Relaxed surfaces of In3SbTe3 (Cm)

Miller indices refer to the conventional cell with roughly a = 15.0 Å, b = 4.5 Å, c = 7.8 Å, beta = 102.0°. A slab's termination, or an adsorbate's site, needn't be the most stable one. Unless it was free, the lattice is the bulk crystal's, which may come from another functional.

A (31-1) slab (12 In, 4 Sb and 12 Te atoms), relaxed in r2SCAN+rVV10 with the first 11 atoms held:
28
Lattice="8.9284 0 0 -4.4219 8.9463 0 0 0 26.7862" pbc="T T F"
Te -0.172 6.505 11.598
Sb 4.518 1.998 11.795
Te 4.712 6.697 11.758
Te -0.002 1.839 11.869
In 4.509 4.405 13.232
In 0.038 4.285 13.312
In 0.188 8.656 13.475
Te -2.39 8.728 14.75
Sb 2.3 4.222 14.948
Te 2.495 8.921 14.91
Te 6.709 4.062 15.021
Te -3.382 8.63 8.302
Sb 2.731 8.771 8.296
Te -1.451 4.26 8.449
Te 2.716 4.456 8.565
In 5.337 5.723 9.171
In 6.762 2.055 10.028
In 2.199 2.015 10.125
In 2.263 6.747 10.24
In 1.79 1.923 16.597
In 2.617 6.475 16.595
In -1.722 6.602 16.59
In 5.832 0.588 17.583
Te -0.581 2.02 18.182
Te 4.924 6.544 18.187
Sb 0.502 6.908 18.363
Te 3.777 2.294 18.478
In 1.39 0.194 19.874

A (31-1) slab (24 In, 8 Sb and 24 Te atoms), relaxed in r2SCAN+rVV10 with the first 22 atoms held:
56
Lattice="9.9794 0 0 -2.067 16.0082 0 0 0 27.0287" pbc="T T F"
Te -0.115 5.276 11.841
Te 3.841 13.28 11.841
Te 7.872 0.812 12
Sb 3.746 3.069 12.038
Te 1.849 8.817 12
Sb 7.702 11.073 12.038
Te 5.606 7.192 12.111
Te -0.418 15.196 12.111
In 5.907 2.01 13.475
In -0.116 10.014 13.475
In 7.781 6.071 13.554
In 1.758 14.075 13.554
In 1.653 4 13.717
In 5.609 12.004 13.717
Te 2.86 6.279 14.993
Te 6.816 14.283 14.993
Te 0.869 1.815 15.153
Sb 6.722 4.071 15.19
Te 4.825 9.819 15.153
Sb 0.698 12.075 15.19
Te 4.625 0.19 15.264
Te 8.581 8.194 15.264
In 9.186 0.071 8.458
Te 2.942 5.376 8.532
In 3.162 8.075 8.458
Te 6.898 13.381 8.532
Sb 0.931 2.238 8.552
Sb 4.888 10.242 8.552
Te 6.845 3.768 8.825
Te 8.358 7.363 8.801
Te 0.822 11.772 8.825
Te 2.334 15.367 8.801
In 6.615 0.89 9.074
In 0.591 8.895 9.074
In 2.803 1.059 10.239
In 6.759 9.063 10.239
In 4.926 5.026 10.404
In -1.097 13.03 10.404
In 9 2.968 10.475
In 2.976 10.972 10.475
In 0.666 6.936 16.638
In 4.622 14.94 16.638
In 9.013 3.131 16.702
In 2.99 11.135 16.702
In 4.669 5.123 16.795
In -1.354 13.127 16.795
Te 7.6 1.119 18.393
Te 6.093 7.019 18.369
Te 1.577 9.124 18.393
Te 0.07 15.023 18.369
Sb -0.037 5.057 18.606
Sb 3.92 13.061 18.606
Te 2.715 4.534 19.029
In 3.497 7.276 18.979
Te 6.671 12.538 19.029
In 7.453 15.28 18.979

A (20-1) slab (9 In, 3 Sb and 9 Te atoms), relaxed in r2SCAN+rVV10 with the first 10 atoms held:
21
Lattice="4.4494 0 0 2.2247 9.767 0 0 0 30.7756" pbc="T T F"
Sb 2.225 1.725 11.822
In 4.449 0.031 12.017
Te 4.449 5.409 12.964
In 2.225 3.779 13.784
Te 2.225 9.098 14.786
In 4.449 7.344 15.003
Te 2.225 2.472 16.181
Sb 4.449 6.359 17.616
In 2.225 4.665 17.811
Te 4.449 0.276 18.758
Te 2.225 0.751 7.254
In 2.225 9.278 8.413
Te 4.449 4.418 8.518
In 2.225 2.995 9.315
Te 2.225 7.521 10.421
In 4.449 8.417 19.556
Te 2.225 3.938 20.55
In 4.449 2.174 20.889
Te 4.449 7.201 21.993
In 4.449 9.712 23.062
Sb 4.449 1.541 23.626

A (100) slab (6 In, 2 Sb and 6 Te atoms), relaxed in r2SCAN+rVV10 with the first 7 atoms held:
14
Lattice="4.4494 0 0 0 7.7408 0 0 0 26.2963" pbc="T T F"
Te 2.225 1.109 11.139
Te 0 5.464 11.204
In 0 2.804 11.816
Te 2.225 6.503 14.481
Sb 0 2.697 14.654
In 0 0.088 15.649
In 2.225 3.966 15.792
Sb 2.225 4.037 7.041
Te 0 0.051 7.327
In 2.225 1.547 8.28
In 0 5.129 8.435
In 2.225 1.55 18.362
Te 0 7.461 18.511
Te 2.225 4.278 18.564

A (001) slab (6 In, 2 Sb and 6 Te atoms), relaxed in r2SCAN+rVV10 with the first 6 atoms held:
14
Lattice="4.4494 0 0 2.2247 7.4193 0 0 0 28.013" pbc="T T F"
Sb 2.225 2.284 11.077
In 4.449 1.379 12.521
Te 2.225 6.154 13.215
Te 4.449 3.103 14.798
In 2.225 2.178 16.303
Te 4.449 6.796 16.541
Te 4.45 1.662 7.077
In 2.225 0.968 8.552
Te 4.449 5.546 8.962
In 2.224 5.083 10.659
In 2.226 6.466 18.302
Sb 2.211 3.639 18.756
In 4.434 2.52 19.965
Te 6.659 7.4 20.889

A (310) slab (12 In, 4 Sb and 12 Te atoms), relaxed in r2SCAN+rVV10 with the first 13 atoms held:
28
Lattice="7.7408 0 0 -1.2642 9.8991 0 0 0 28.5172" pbc="T T F"
Te 2.373 1.32 11.489
Sb 3.961 5.416 12.216
In 1.352 6.151 12.886
Te 5.464 9.768 13.176
In 4.068 0.32 13.588
Te 0.026 3.788 13.742
In 5.23 4.757 14.626
Te 1.109 8.219 14.775
Sb 3.961 2.416 15.502
In 1.352 3.151 16.172
Te 5.464 6.768 16.462
In 2.804 7.219 16.874
Te 0.026 0.788 17.028
Te 1.513 0.372 7.321
In 6.785 0.497 8.486
Sb 4 8.11 8.686
Te 6.426 3.164 9.072
In 1.532 9.158 9.495
Te 0.075 6.864 10.482
In 4.318 3.106 10.699
In 5.202 7.805 11.214
In 5.145 1.508 17.962
Te 1.036 5.276 18.005
Sb 2.93 8.976 19.127
In 1.806 0.429 19.191
In 2.782 3.851 19.701
Te 5.458 3.64 19.761
Te 1.107 2.226 21.146

A (511) slab (15 In, 5 Sb and 15 Te atoms), relaxed in r2SCAN+rVV10 with the first 14 atoms held:
35
Lattice="8.9284 0 0 4.4472 12.6095 0 0 0 25.9079" pbc="T T F"
Te 4.517 1.387 11.643
Sb 9.037 1.461 11.803
Te 8.781 7.963 11.835
In 11.359 9.239 11.758
In 6.774 3.098 11.859
In 2.317 3.178 11.978
Te 4.737 7.805 12.028
Te 6.747 10.854 13.88
In 9.142 6.096 13.994
Sb 11.267 10.928 14.039
Te 6.564 4.82 14.072
In 9.004 12.564 14.096
In 0.1 0.035 14.215
Te 2.52 4.662 14.265
Sb 4.721 7.298 7.103
Te 9.042 7.555 7.291
In 11.491 8.778 7.853
In 6.693 8.925 8.112
Te 7.266 11.332 9.191
Sb 2.365 4.264 9.365
Te 11.146 11.026 9.421
Te 6.775 4.542 9.453
In 9.199 6.017 9.833
In 4.392 6.146 9.825
In 4.806 11.808 10.223
In 7.044 2.639 15.787
Te 4.637 7.546 16.142
Te 4.459 1.689 16.345
In 11.248 9.053 16.286
In 6.849 9.18 16.318
Sb 9.004 7.393 16.508
Te 9.287 1.415 16.609
In 9.207 11.833 17.917
Te 6.608 11.233 18.252
Te 11.582 10.794 18.494

A (201) slab (27 In, 9 Sb and 27 Te atoms), relaxed in r2SCAN+rVV10 with the first 24 atoms held:
63
Lattice="11.8105 0 0 -2.5143 13.1092 0 0 0 28.977" pbc="T T F"
Sb 6.101 1.17 12.049
Sb 5.263 5.54 12.049
Sb 4.425 9.91 12.049
Te 1.576 0.302 13.198
Te 0.738 4.672 13.198
Te -0.1 9.042 13.198
In 5.945 3.405 13.732
In 5.107 7.775 13.732
In 4.269 12.145 13.732
Te 8.691 3.932 14.314
Te 7.853 8.302 14.314
Te 7.015 12.672 14.314
In 2.031 2.655 14.792
In 1.193 7.024 14.792
In 0.355 11.394 14.792
Te 4.437 3.116 15.994
Te 3.599 7.486 15.994
Te 2.761 11.856 15.994
In 9.397 1.802 16.056
In 8.559 6.172 16.056
In 7.721 10.542 16.056
Sb 0.192 2.302 16.928
Sb -0.646 6.672 16.928
Sb -1.484 11.042 16.928
Sb 8.659 12.916 7.386
Te 6.698 3.478 8.211
Te 6.681 8.032 8.316
Te 6.025 12.416 8.259
In -1.721 11.02 9.026
In 9.481 8.33 9.22
In 0.043 1.58 9.442
Te 2.612 2.742 9.444
Te 1.726 7.137 9.399
Te 1.051 11.542 9.45
In 7.902 1.658 9.878
In 7.129 5.651 9.89
In 6.418 10.204 10.097
Te 9.754 6.066 10.706
In 2.631 5.153 11.106
In 1.84 9.298 11.097
In 3.523 0.675 11.179
Te 10.146 2.275 11.386
Te 8.711 10.782 11.506
Te 5.76 10.16 17.964
Te 7.426 1.399 18.142
Te 6.595 5.837 18.162
In 0.998 0.165 18.579
In 0.269 4.606 18.559
In -1.061 8.86 18.616
Te 1.734 9.41 18.802
In 8.246 3.841 19.241
Te 3.426 0.896 19.821
In 6.896 8.286 19.817
In 6.106 12.37 19.764
Te 2.733 4.861 19.864
In 3.067 7.523 20.339
In 2.248 11.679 20.323
Te 10.376 4.314 20.834
Te 8.65 12.811 20.791
Te 9.387 8.551 20.938
In 0.842 2.257 21.836
Sb 5.032 8.61 21.985
Sb 4.5 11.428 21.954
